Relaxed structures from a DFT study of interstitial Li at the intrinsic stacking fault on (111) in GaSb (F-43m)

They can include metastable forms and reference structures, such as a clean host or a free molecule. Learned potentials proposed many of the starting structures, and made any amorphous part.

A guest at one site (Ga96LiSb96, charge +1), relaxed in r2SCAN:
193
Lattice="13.009 -7.5107 0 0 15.0215 0 0 0 28.3559" pbc="T T T"
Li 4.336 2.504 0.874
Sb 6.504 -3.756 2.644
Sb 10.839 -3.756 2.645
Sb 4.335 -0.011 2.649
Sb 8.68 -0.005 2.645
Sb 2.157 3.761 2.649
Sb 6.513 3.761 2.649
Sb 10.84 3.755 2.644
Sb -0.001 7.511 2.644
Sb 4.335 7.521 2.645
Sb 8.672 7.511 2.644
Sb 12.999 7.506 2.645
Sb 2.167 11.265 2.644
Ga 8.672 -5.007 3.536
Ga 12.996 -5.02 3.535
Ga 6.521 -1.256 3.535
Ga 10.848 -1.256 3.537
Ga 8.684 2.491 3.535
Ga 2.173 6.276 3.535
Ga 6.499 6.276 3.535
Ga 10.833 6.255 3.538
Ga -0.001 10.015 3.536
Ga 4.336 10.023 3.537
Ga 2.15 13.766 3.535
Ga 4.335 2.504 3.619
Sb 13.005 -5.005 6.186
Sb 6.502 -1.256 6.186
Sb 10.839 -1.252 6.187
Sb 4.334 2.503 6.241
Sb 8.674 2.506 6.186
Sb 13.007 2.503 6.187
Sb 2.163 6.26 6.186
Sb 6.506 6.259 6.186
Sb 10.839 6.259 6.187
Sb 4.335 10.014 6.187
Sb 8.671 10.014 6.187
Sb 2.167 13.766 6.186
Ga 8.673 -2.505 7.071
Ga 13.006 -2.502 7.074
Ga 2.15 1.242 7.079
Ga 6.521 1.242 7.079
Ga 10.841 1.251 7.071
Ga 4.335 5.027 7.08
Ga 8.674 5.008 7.074
Ga 13.006 5.006 7.071
Ga 2.167 8.764 7.071
Ga 6.504 8.764 7.071
Ga 10.838 8.762 7.071
Ga 4.335 12.516 7.073
Sb 10.84 -6.259 9.721
Sb 8.671 -2.504 9.721
Sb 13.007 -2.504 9.723
Sb 2.165 1.25 9.728
Sb 6.505 1.25 9.727
Sb 10.839 1.251 9.721
Sb 4.335 5.009 9.728
Sb 8.672 5.007 9.723
Sb 2.167 8.762 9.721
Sb 6.503 8.762 9.721
Sb -0.001 12.517 9.721
Sb 4.335 12.517 9.722
Ga 6.504 -3.756 10.608
Ga 10.839 -3.756 10.608
Ga 4.335 -0.002 10.61
Ga 8.674 -0.002 10.611
Ga 2.166 3.756 10.61
Ga 6.505 3.756 10.61
Ga 10.841 3.755 10.608
Ga -0.001 7.511 10.609
Ga 4.335 7.514 10.612
Ga 8.672 7.511 10.608
Ga 13.005 7.509 10.612
Ga 2.167 11.265 10.608
Sb 10.84 -3.757 13.276
Sb 4.335 -0.001 13.277
Sb 8.672 -0.002 13.278
Sb 13.008 -0.001 13.276
Sb 2.167 3.754 13.277
Sb 6.503 3.754 13.277
Sb 10.839 3.754 13.276
Sb 4.335 7.511 13.279
Sb 8.671 7.51 13.276
Sb 13.007 7.509 13.278
Sb 2.167 11.265 13.276
Sb 6.503 11.265 13.276
Ga 8.671 -2.506 14.166
Ga 13.006 -2.505 14.166
Ga 2.166 1.25 14.166
Ga 6.502 1.25 14.166
Ga 10.839 1.25 14.166
Ga 4.334 5.006 14.166
Ga 8.671 5.006 14.166
Ga 13.007 5.005 14.166
Ga 2.165 8.761 14.167
Ga 6.503 8.761 14.166
Ga 10.838 8.761 14.167
Ga 4.334 12.515 14.165
Sb 10.841 -6.259 16.835
Sb 4.338 -2.504 16.833
Sb 8.674 -2.504 16.834
Sb 2.169 1.252 16.834
Sb 6.506 1.252 16.834
Sb 10.843 1.252 16.834
Sb 0.001 5.007 16.834
Sb 4.337 5.007 16.834
Sb 8.674 5.007 16.834
Sb 2.169 8.763 16.835
Sb 6.506 8.763 16.834
Sb 0.001 12.517 16.834
Ga 6.506 -3.755 17.718
Ga 10.843 -3.756 17.719
Ga 0.002 0 17.716
Ga 4.338 -0.001 17.716
Ga 8.675 0 17.716
Ga 2.169 3.756 17.717
Ga 6.507 3.756 17.717
Ga 10.842 3.755 17.719
Ga 0.002 7.511 17.719
Ga 4.338 7.511 17.716
Ga 8.674 7.511 17.719
Ga 2.17 11.267 17.718
Sb 6.505 -3.756 20.372
Sb 10.841 -3.757 20.373
Sb 0 -0.001 20.37
Sb 4.337 -0.002 20.37
Sb 8.673 -0.001 20.369
Sb 2.167 3.755 20.37
Sb 6.506 3.755 20.371
Sb 10.841 3.754 20.373
Sb 0.001 7.51 20.373
Sb 4.337 7.51 20.37
Sb 8.673 7.51 20.373
Sb 2.168 11.266 20.372
Ga 2.168 -1.251 21.25
Ga 6.506 -1.251 21.25
Ga 10.841 -1.252 21.248
Ga 4.337 2.503 21.241
Ga 8.673 2.502 21.25
Ga 2.171 6.258 21.25
Ga 6.504 6.259 21.25
Ga 10.842 6.259 21.249
Ga 4.337 10.013 21.248
Ga 8.673 -5.008 21.251
Ga 0.001 2.502 21.25
Ga 0.001 10.014 21.251
Sb 8.673 -5.007 23.909
Sb 13.007 -5.01 23.909
Sb 6.509 -1.253 23.909
Sb 10.838 -1.251 23.906
Sb 4.337 2.503 23.9
Sb 8.676 2.5 23.909
Sb 2.17 6.262 23.909
Sb 6.504 6.262 23.909
Sb 10.844 6.26 23.906
Sb 0.001 10.014 23.909
Sb 4.337 10.01 23.906
Sb 2.165 13.769 23.909
Ga 4.337 -2.504 24.773
Ga 8.676 -2.506 24.792
Ga 2.173 1.254 24.779
Ga 6.502 1.254 24.778
Ga 10.845 1.251 24.792
Ga 0 5.007 24.773
Ga 4.337 5.002 24.779
Ga 8.674 5.007 24.773
Ga 2.169 8.765 24.792
Ga 6.506 8.765 24.792
Ga 10.839 8.762 24.792
Ga -0.001 12.516 24.792
Sb 10.843 -6.257 27.449
Sb 8.67 -2.503 27.449
Sb 12.964 -2.478 27.433
Sb 2.16 1.247 27.446
Sb 6.513 1.246 27.446
Sb 10.839 1.254 27.449
Sb 4.336 5.017 27.446
Sb 8.717 5.033 27.433
Sb 2.167 8.759 27.449
Sb 6.505 8.759 27.449
Sb 0.003 12.519 27.449
Sb 4.336 12.466 27.433
Ga 6.518 -3.765 28.349
Ga 10.826 -3.762 28.35
Ga 4.337 -0.083 28.312
Ga 10.856 3.749 28.349
Ga 2.096 3.797 28.313
Ga 6.577 3.797 28.313
Ga -0.001 7.527 28.349
Ga 8.674 7.527 28.349
Ga 2.155 11.257 28.35
Ga 8.685 -0.006 28.353
Ga 4.337 7.524 28.353
Ga 12.998 7.504 28.352

A guest at one site (Ga96LiSb96, charge +1), relaxed in r2SCAN:
193
Lattice="13.009 -7.5107 0 0 15.0215 0 0 0 28.3559" pbc="T T T"
Li 2.167 1.252 1.751
Sb 10.835 -3.752 2.635
Sb 8.688 0.005 2.633
Sb 12.996 0.012 2.633
Sb 10.836 3.739 2.633
Sb 6.509 3.758 2.634
Sb 4.348 7.522 2.633
Sb 8.656 7.516 2.633
Sb 6.508 11.249 2.633
Sb 2.168 11.261 2.634
Sb 4.399 -0.036 2.665
Sb 2.168 3.829 2.666
Sb 12.945 7.474 2.665
Ga 8.677 -5.01 3.538
Ga 12.992 -4.997 3.544
Ga 10.845 -1.254 3.538
Ga 4.353 2.514 3.544
Ga 8.668 2.501 3.537
Ga 6.499 6.257 3.538
Ga 0 10.02 3.538
Ga 4.336 10.02 3.538
Ga 2.168 13.751 3.544
Ga 6.583 -1.297 3.563
Ga 10.762 6.214 3.563
Ga 2.168 6.35 3.563
Sb 8.67 -5.006 6.187
Sb 6.506 -1.252 6.205
Sb 10.839 -1.25 6.187
Sb 2.168 -1.249 6.192
Sb 0.001 2.503 6.192
Sb 4.334 2.503 6.193
Sb 8.674 2.504 6.187
Sb 2.167 6.262 6.205
Sb 6.505 6.261 6.187
Sb 10.838 6.258 6.205
Sb -0.001 10.013 6.187
Sb 4.336 10.013 6.187
Ga 10.837 -6.254 7.074
Ga 8.678 -2.506 7.079
Ga 13.003 -2.502 7.075
Ga 2.168 1.253 7.078
Ga 6.508 1.257 7.074
Ga 10.841 1.252 7.074
Ga 4.342 5.009 7.075
Ga 8.667 5.005 7.079
Ga 2.168 8.77 7.079
Ga 6.504 8.763 7.075
Ga 0.002 12.513 7.074
Ga 4.334 12.513 7.074
Sb 10.84 -6.258 9.724
Sb 4.335 -2.503 9.724
Sb 8.673 -2.504 9.727
Sb 2.167 1.252 9.726
Sb 6.503 1.253 9.724
Sb 10.84 1.252 9.723
Sb -0.001 5.007 9.724
Sb 4.336 5.007 9.724
Sb 8.671 5.007 9.727
Sb 2.167 8.764 9.727
Sb 6.503 8.763 9.723
Sb 0 12.519 9.724
Ga 6.504 -3.755 10.61
Ga 10.841 -3.755 10.613
Ga -0.001 0 10.611
Ga 4.337 0.001 10.611
Ga 8.673 0.001 10.61
Ga 2.168 3.757 10.611
Ga 6.504 3.756 10.613
Ga 10.841 3.756 10.61
Ga -0.001 7.512 10.611
Ga 4.337 7.512 10.611
Ga 8.672 7.512 10.61
Ga 2.168 11.268 10.613
Sb 13.007 -7.511 13.277
Sb 6.503 -3.756 13.277
Sb 10.84 -3.755 13.279
Sb 4.335 0 13.277
Sb 8.671 0 13.277
Sb 13.007 0 13.277
Sb 2.167 3.756 13.278
Sb 6.503 3.755 13.279
Sb 10.84 3.755 13.277
Sb 4.335 7.51 13.277
Sb 8.671 7.511 13.277
Sb 2.167 11.266 13.279
Ga 8.67 -2.504 14.166
Ga 13.007 -2.504 14.168
Ga 2.166 1.251 14.167
Ga 6.502 1.251 14.167
Ga 10.838 1.251 14.167
Ga 4.334 5.007 14.168
Ga 8.671 5.007 14.166
Ga 13.006 5.007 14.167
Ga 2.166 8.761 14.166
Ga 6.502 8.762 14.167
Ga 10.839 8.762 14.167
Ga 4.334 12.517 14.167
Sb 10.84 -6.259 16.835
Sb 4.336 -2.503 16.834
Sb 8.672 -2.503 16.833
Sb 2.168 1.252 16.834
Sb 6.505 1.252 16.835
Sb 10.841 1.252 16.834
Sb 0 5.008 16.835
Sb 4.336 5.008 16.835
Sb 8.673 5.008 16.834
Sb 2.168 8.762 16.834
Sb 6.504 8.763 16.834
Sb -0.001 12.518 16.834
Ga 6.505 -3.755 17.719
Ga 10.84 -3.754 17.716
Ga 0 0.001 17.717
Ga 4.337 0.001 17.717
Ga 8.673 0.001 17.719
Ga 2.168 3.756 17.718
Ga 6.506 3.757 17.716
Ga 10.841 3.756 17.719
Ga 0 7.512 17.719
Ga 4.337 7.512 17.719
Ga 8.673 7.511 17.719
Ga 2.168 11.266 17.716
Sb 6.504 -3.756 20.372
Sb 10.837 -3.754 20.369
Sb 4.337 -0.001 20.37
Sb 8.672 0 20.372
Sb 13.008 0 20.372
Sb 2.167 3.756 20.371
Sb 6.506 3.757 20.369
Sb 10.839 3.755 20.372
Sb 4.335 7.511 20.372
Sb 8.671 7.51 20.372
Sb 13.007 7.51 20.37
Sb 2.167 11.262 20.369
Ga 13.006 -5.006 21.242
Ga 6.505 -1.253 21.25
Ga 4.338 2.505 21.242
Ga 10.839 6.258 21.25
Ga 2.168 13.767 21.241
Ga 8.672 -5.008 21.252
Ga 10.841 -1.252 21.252
Ga 8.672 2.503 21.252
Ga 2.167 6.26 21.25
Ga 6.503 6.259 21.252
Ga -0.001 10.015 21.252
Ga 4.336 10.015 21.252
Sb 12.992 -4.998 23.9
Sb 6.507 -1.254 23.907
Sb 10.84 -1.251 23.909
Sb 4.352 2.513 23.9
Sb 8.673 2.503 23.909
Sb 13.007 2.502 23.909
Sb 2.167 6.262 23.908
Sb 6.504 6.259 23.909
Sb 10.837 6.257 23.907
Sb 4.336 10.013 23.909
Sb 8.671 10.014 23.909
Sb 2.167 13.75 23.9
Ga 2.168 1.252 24.694
Ga 4.343 -2.505 24.791
Ga 8.675 -2.505 24.791
Ga 6.51 1.246 24.791
Ga 10.841 1.252 24.791
Ga 0.002 5.014 24.791
Ga 4.334 5.014 24.791
Ga 8.67 5.006 24.791
Ga 13.001 5.005 24.79
Ga 2.168 8.765 24.791
Ga 6.504 8.762 24.792
Ga 10.835 8.757 24.791
Sb 10.833 -6.254 27.449
Sb 8.672 -2.504 27.447
Sb 13 -2.501 27.449
Sb 2.168 1.252 27.374
Sb 6.511 1.257 27.449
Sb 10.84 1.252 27.448
Sb 4.344 5.01 27.449
Sb 8.672 5.007 27.447
Sb 2.167 8.762 27.447
Sb 6.504 8.762 27.449
Sb 0.001 12.509 27.449
Sb 4.335 12.509 27.449
Ga 6.509 -3.756 28.333
Ga 10.837 -3.754 28.337
Ga 4.355 -0.011 28.324
Ga 8.675 -0.004 28.333
Ga 2.168 3.777 28.324
Ga 6.508 3.757 28.336
Ga 10.836 3.755 28.333
Ga 0.001 7.515 28.333
Ga 4.335 7.515 28.333
Ga 8.67 7.507 28.333
Ga 12.991 7.5 28.324
Ga 2.168 11.262 28.336

A guest at one site (Ga96LiSb96, charge +1), relaxed in r2SCAN:
193
Lattice="13.009 -7.5107 0 0 15.0215 0 0 0 28.3559" pbc="T T T"
Ga 10.848 -3.76 -0.003
Ga 10.834 3.751 -0.003
Ga 4.336 7.519 -0.003
Ga 4.336 0 0.078
Sb 13.006 -7.509 2.645
Sb 10.84 -3.756 2.647
Sb 8.674 0.002 2.645
Sb 2.164 3.756 2.645
Sb 6.507 3.755 2.645
Sb 10.84 3.755 2.647
Sb -0.001 7.51 2.646
Sb 4.336 7.51 2.647
Sb 8.672 7.51 2.646
Sb 2.168 11.262 2.645
Sb 6.503 11.262 2.645
Sb 4.335 -0.001 2.701
Ga 8.674 -5.009 3.531
Ga 13.007 -5.006 3.533
Ga 6.521 -1.262 3.539
Ga 10.842 -1.253 3.531
Ga 4.336 2.523 3.539
Ga 8.674 2.504 3.533
Ga 13.007 2.502 3.531
Ga 2.167 6.26 3.531
Ga 6.505 6.26 3.531
Ga 10.839 6.258 3.531
Ga 4.336 10.012 3.533
Ga 2.151 13.759 3.539
Sb 8.671 -5.008 6.183
Sb 6.506 -1.254 6.189
Sb 10.84 -1.252 6.183
Sb -0.001 2.503 6.184
Sb 4.336 2.505 6.189
Sb 8.673 2.503 6.184
Sb 2.167 6.258 6.183
Sb 6.504 6.258 6.183
Sb 10.84 6.259 6.183
Sb 0 10.014 6.183
Sb 4.336 10.013 6.184
Sb 2.165 13.768 6.189
Ga 10.84 -6.259 7.066
Ga 8.675 -2.506 7.069
Ga 2.166 1.252 7.067
Ga 6.506 1.252 7.067
Ga 10.841 1.251 7.066
Ga -0.001 5.008 7.066
Ga 4.336 5.01 7.069
Ga 8.673 5.007 7.066
Ga 13.006 5.005 7.069
Ga 2.168 8.762 7.066
Ga 6.505 8.761 7.066
Ga 4.336 12.516 7.067
Sb 10.84 -6.26 9.717
Sb 4.336 -2.504 9.718
Sb 8.673 -2.505 9.719
Sb 2.167 1.251 9.718
Sb 6.504 1.251 9.718
Sb 10.84 1.251 9.717
Sb -0.001 5.007 9.717
Sb 4.335 5.007 9.719
Sb 8.672 5.007 9.717
Sb 13.007 5.006 9.719
Sb 2.167 8.761 9.717
Sb 6.504 8.761 9.717
Ga 6.505 -3.756 10.602
Ga 10.842 -3.756 10.604
Ga -0.001 0 10.602
Ga 4.336 0 10.603
Ga 8.673 0 10.602
Ga 2.168 3.755 10.602
Ga 6.505 3.755 10.602
Ga 10.84 3.754 10.604
Ga 0 7.51 10.603
Ga 4.336 7.511 10.604
Ga 8.672 7.51 10.603
Ga 2.168 11.265 10.602
Sb 10.841 -3.757 13.273
Sb 4.335 -0.001 13.272
Sb 8.672 -0.001 13.271
Sb 2.167 3.755 13.271
Sb 6.504 3.755 13.271
Sb 10.839 3.754 13.273
Sb -0.001 7.51 13.273
Sb 4.335 7.511 13.273
Sb 8.672 7.51 13.273
Sb 2.167 11.265 13.271
Sb 6.504 11.265 13.271
Sb -0.001 15.021 13.271
Ga 8.671 -2.505 14.158
Ga 10.839 1.25 14.161
Ga 2.166 1.251 14.159
Ga 6.503 1.251 14.159
Ga -0.001 5.006 14.161
Ga 4.335 5.006 14.159
Ga 8.671 5.006 14.161
Ga 13.007 5.006 14.159
Ga 2.166 8.762 14.161
Ga 6.503 8.762 14.161
Ga 10.839 8.761 14.161
Ga 4.335 12.516 14.158
Sb 10.842 -6.26 16.831
Sb 4.337 -2.505 16.829
Sb 8.673 -2.504 16.828
Sb 2.167 1.253 16.829
Sb 6.506 1.253 16.829
Sb 10.841 1.251 16.831
Sb 0.001 5.007 16.831
Sb 4.337 5.007 16.828
Sb 8.673 5.007 16.831
Sb 2.168 8.763 16.831
Sb 6.506 8.763 16.831
Sb 0.001 12.518 16.828
Ga 6.507 -3.754 17.713
Ga 10.842 -3.755 17.711
Ga 0.002 -0.001 17.713
Ga 4.337 0 17.704
Ga 8.673 -0.001 17.713
Ga 2.171 3.756 17.713
Ga 6.504 3.756 17.713
Ga 10.842 3.756 17.711
Ga 0.001 7.511 17.715
Ga 4.337 7.511 17.711
Ga 8.674 7.511 17.715
Ga 2.169 11.268 17.713
Sb 6.508 -3.756 20.369
Sb 10.838 -3.754 20.366
Sb 4.336 0 20.36
Sb 8.675 -0.003 20.369
Sb 2.169 3.758 20.369
Sb 6.503 3.758 20.369
Sb 10.844 3.757 20.366
Sb 0 7.51 20.37
Sb 4.336 7.507 20.366
Sb 8.672 7.51 20.37
Sb 13.007 7.508 20.369
Sb 2.165 11.265 20.369
Ga 2.173 -1.25 21.238
Ga 6.501 -1.25 21.238
Ga 0 2.504 21.233
Ga 4.337 2.499 21.238
Ga 8.674 2.504 21.233
Ga 4.337 10.014 21.233
Ga 8.675 -5.009 21.252
Ga 10.844 -1.253 21.252
Ga 13.007 2.502 21.252
Ga 2.168 6.262 21.252
Ga 6.505 6.261 21.252
Ga 10.839 6.258 21.252
Sb 8.669 -5.007 23.909
Sb 12.964 -4.982 23.893
Sb 6.513 -1.258 23.905
Sb 10.838 -1.25 23.909
Sb 4.336 2.514 23.906
Sb 8.717 2.529 23.893
Sb 2.167 6.255 23.909
Sb 6.505 6.255 23.909
Sb 10.843 6.261 23.909
Sb 0.003 10.015 23.909
Sb 4.336 9.962 23.893
Sb 2.159 13.764 23.906
Ga 8.685 -2.51 24.813
Ga 13.007 -2.488 24.81
Ga 10.856 1.245 24.809
Ga 2.096 1.294 24.772
Ga 6.576 1.293 24.772
Ga 4.337 5.021 24.813
Ga 8.674 5.023 24.81
Ga 12.998 5 24.813
Ga 2.155 8.753 24.809
Ga 6.518 8.753 24.809
Ga 10.826 8.756 24.809
Ga 4.337 12.435 24.772
Li 4.336 0 25.691
Sb 10.839 -6.26 27.46
Sb 8.681 -2.509 27.461
Sb 2.158 1.257 27.465
Sb 6.513 1.257 27.464
Sb 10.841 1.251 27.46
Sb -0.001 5.007 27.46
Sb 4.336 5.017 27.461
Sb 8.672 5.007 27.46
Sb 13 5.002 27.461
Sb 2.167 8.761 27.46
Sb 6.504 8.761 27.46
Sb 4.336 12.506 27.464
Ga 6.521 -3.76 28.35
Ga 8.684 -0.013 28.35
Ga 2.173 3.772 28.35
Ga 6.499 3.772 28.35
Ga 0 7.511 28.352
Ga 8.672 7.51 28.352
Ga 12.997 7.498 28.35
Ga 2.151 11.262 28.35

A guest at one site (Ga96LiSb96, charge +1), relaxed in r2SCAN:
193
Lattice="13.009 -7.5107 0 0 15.0215 0 0 0 28.3559" pbc="T T T"
Sb 10.838 -3.756 2.632
Sb 4.335 -0.02 2.622
Sb 8.674 -0.002 2.63
Sb 13.007 0.001 2.632
Sb 2.15 3.764 2.623
Sb 6.52 3.764 2.623
Sb 10.841 3.755 2.632
Sb 4.335 7.513 2.63
Sb 8.672 7.511 2.632
Sb 13.005 7.508 2.63
Sb 2.167 11.264 2.632
Sb 6.504 11.264 2.632
Ga 4.335 2.503 3.416
Ga 8.672 -5.008 3.515
Ga 13.003 -5.013 3.514
Ga 6.511 -1.254 3.513
Ga 10.842 -1.253 3.513
Ga 8.677 2.498 3.513
Ga 2.169 6.266 3.514
Ga 6.502 6.266 3.514
Ga 10.838 6.257 3.514
Ga -0.001 10.014 3.515
Ga 4.336 10.016 3.514
Ga 2.16 13.767 3.513
Sb 4.335 2.503 6.096
Sb 13.001 -5.002 6.172
Sb 6.502 -1.261 6.172
Sb 10.839 -1.252 6.17
Sb 8.679 2.508 6.172
Sb 2.159 6.262 6.172
Sb 6.511 6.261 6.172
Sb 10.84 6.258 6.171
Sb -0.001 10.014 6.172
Sb 4.336 10.014 6.171
Sb 8.671 10.013 6.172
Sb 2.168 13.761 6.172
Ga 2.149 1.241 7.046
Ga 6.522 1.241 7.045
Ga 4.335 5.028 7.046
Ga 8.676 -2.505 7.056
Ga 13.004 -2.501 7.06
Ga 10.843 1.248 7.057
Ga 8.676 5.009 7.06
Ga 13.004 5.006 7.057
Ga 2.17 8.767 7.056
Ga 6.502 8.766 7.057
Ga 10.838 8.759 7.056
Ga 4.335 12.513 7.06
Li 4.335 2.503 8.83
Sb 8.676 -2.521 9.711
Sb 13.002 -2.501 9.712
Sb 2.104 1.215 9.741
Sb 6.567 1.214 9.741
Sb 10.856 1.256 9.711
Sb 8.677 5.009 9.713
Sb 13.005 4.99 9.711
Sb 4.336 5.08 9.742
Sb 2.155 8.774 9.711
Sb 6.516 8.774 9.711
Sb 10.824 8.767 9.711
Sb 4.335 12.511 9.712
Ga 6.505 -3.75 10.62
Ga 10.845 -3.759 10.62
Ga 4.336 -0.02 10.624
Ga 8.75 -0.046 10.645
Ga 2.15 3.766 10.624
Ga 6.521 3.764 10.625
Ga 10.836 3.752 10.62
Ga 0.005 7.509 10.62
Ga 8.668 7.508 10.62
Ga 12.93 7.466 10.645
Ga 4.336 7.601 10.645
Ga 2.167 11.271 10.621
Sb 6.504 -3.755 13.283
Sb 10.841 -3.757 13.284
Sb 4.336 -0.002 13.286
Sb 8.676 -0.003 13.3
Sb 2.166 3.756 13.286
Sb 6.505 3.756 13.287
Sb 10.839 3.754 13.284
Sb 0.001 7.511 13.284
Sb 4.336 7.515 13.3
Sb 8.671 7.51 13.284
Sb 13.004 7.508 13.3
Sb 2.167 11.267 13.284
Ga 8.672 -2.511 14.182
Ga 13.005 -2.502 14.179
Ga 2.169 1.252 14.177
Ga 6.501 1.252 14.176
Ga 10.845 1.253 14.182
Ga 4.335 5.005 14.177
Ga 8.674 5.008 14.179
Ga 13.006 5 14.182
Ga 2.162 8.766 14.182
Ga 6.508 8.766 14.182
Ga 10.833 8.764 14.182
Ga 4.335 12.514 14.179
Sb 10.84 -6.258 16.846
Sb 4.337 -2.503 16.843
Sb 8.674 -2.504 16.845
Sb 2.169 1.253 16.841
Sb 6.506 1.252 16.841
Sb 10.843 1.253 16.845
Sb 0.001 5.008 16.843
Sb 4.338 5.009 16.841
Sb 8.673 5.008 16.843
Sb 2.168 8.765 16.846
Sb 6.506 8.765 16.846
Sb 0 12.517 16.846
Ga 6.506 -3.753 17.731
Ga 10.843 -3.754 17.731
Ga 0.001 0.001 17.729
Ga 4.338 0.001 17.728
Ga 8.675 0 17.728
Ga 2.17 3.757 17.728
Ga 6.506 3.756 17.728
Ga 10.841 3.756 17.732
Ga 0.002 7.511 17.732
Ga 4.338 7.513 17.729
Ga 8.674 7.511 17.732
Ga 2.17 11.268 17.732
Sb 6.504 -3.755 20.381
Sb 10.841 -3.755 20.381
Sb 0 0 20.379
Sb 4.336 0 20.378
Sb 8.672 0 20.379
Sb 2.168 3.755 20.379
Sb 6.504 3.755 20.379
Sb 10.841 3.756 20.381
Sb 0 7.511 20.381
Sb 4.336 7.51 20.379
Sb 8.673 7.51 20.381
Sb 2.168 11.266 20.381
Ga 8.673 -5.007 21.261
Ga 2.169 -1.251 21.26
Ga 6.505 -1.251 21.259
Ga 10.84 -1.251 21.26
Ga 0 2.504 21.26
Ga 4.337 2.504 21.259
Ga 8.673 2.504 21.26
Ga 2.169 6.259 21.26
Ga 6.505 6.259 21.26
Ga 10.842 6.26 21.261
Ga 0 10.015 21.261
Ga 4.337 10.014 21.26
Sb 8.672 -5.007 23.915
Sb 2.168 -1.252 23.914
Sb 6.504 -1.252 23.913
Sb 10.839 -1.251 23.914
Sb -0.001 2.503 23.914
Sb 4.336 2.503 23.913
Sb 8.672 2.503 23.914
Sb 2.168 6.259 23.914
Sb 6.504 6.259 23.914
Sb 10.842 6.259 23.914
Sb 0 10.014 23.915
Sb 4.336 10.013 23.914
Ga 10.841 -6.259 24.795
Ga 4.336 -2.505 24.792
Ga 8.672 -2.504 24.795
Ga 2.168 1.252 24.793
Ga 6.504 1.252 24.793
Ga 10.841 1.252 24.795
Ga -0.001 5.008 24.792
Ga 4.336 5.007 24.793
Ga 8.674 5.008 24.792
Ga 2.168 8.762 24.795
Ga 6.505 8.762 24.795
Ga 0 12.518 24.795
Sb 13.005 -2.502 27.447
Sb 2.166 1.251 27.449
Sb 6.505 1.251 27.448
Sb 4.335 5.008 27.449
Sb 8.675 5.008 27.447
Sb 4.335 12.514 27.447
Sb 10.839 -6.259 27.45
Sb 8.672 -2.505 27.45
Sb 10.84 1.251 27.45
Sb 2.167 8.762 27.451
Sb 6.504 8.762 27.451
Sb -0.001 12.517 27.451
Ga 6.505 -3.756 28.33
Ga 10.84 -3.756 28.331
Ga 4.336 -0.003 28.32
Ga 8.673 -0.001 28.328
Ga 2.165 3.757 28.32
Ga 6.506 3.756 28.32
Ga 10.841 3.754 28.331
Ga 0 7.511 28.331
Ga 4.336 7.511 28.329
Ga 8.672 7.511 28.331
Ga 13.007 7.51 28.329
Ga 2.167 11.266 28.331
